Relaxed surfaces of Pd7Zr6Sn10 (C222)

Miller indices refer to the conventional cell with roughly a = 49.7 Å, b = 6.3 Å, c = 6.3 Å. A slab's termination, or an adsorbate's site, needn't be the most stable one. Unless it was free, the lattice is the bulk crystal's, which may come from another functional.

A (100) slab (14 Pd, 20 Sn and 12 Zr atoms), relaxed in r2SCAN:
46
Lattice="6.3637 0 0 0 6.3706 0 0 0 37.1297" pbc="T T F"
Sn 1.598 1.599 7.295
Sn 4.766 4.771 7.295
Sn 4.78 1.585 7.409
Sn 1.583 4.785 7.409
Pd 3.182 0 9.087
Pd 0 3.185 9.087
Zr 1.591 1.592 10.608
Sn 4.773 1.593 10.629
Sn 1.591 4.778 10.629
Zr 4.773 4.778 10.608
Pd 0 0 12.207
Pd 3.182 3.185 12.207
Sn 1.591 1.593 13.798
Zr 4.773 1.593 13.808
Zr 1.591 4.778 13.808
Sn 4.773 4.778 13.798
Pd 3.182 0 15.393
Pd 0 3.185 15.393
Zr 1.591 1.593 16.978
Sn 4.773 1.593 16.978
Sn 1.591 4.778 16.978
Zr 4.773 4.778 16.978
Pd 0 0 18.565
Pd 3.182 3.185 18.565
Sn 1.591 1.593 20.152
Zr 4.773 1.593 20.152
Zr 1.591 4.778 20.152
Sn 4.773 4.778 20.152
Pd 3.182 0 21.737
Pd 0 3.185 21.737
Zr 1.591 1.593 23.322
Sn 4.773 1.593 23.332
Sn 1.591 4.778 23.332
Zr 4.773 4.778 23.322
Pd 0 0 24.923
Pd 3.182 3.185 24.923
Sn 1.591 1.593 26.501
Zr 4.773 1.592 26.521
Zr 1.591 4.778 26.521
Sn 4.773 4.778 26.501
Pd 3.182 0 28.043
Pd 0 3.185 28.043
Sn 1.583 1.585 29.721
Sn 4.78 4.785 29.721
Sn 4.766 1.599 29.835
Sn 1.598 4.771 29.835
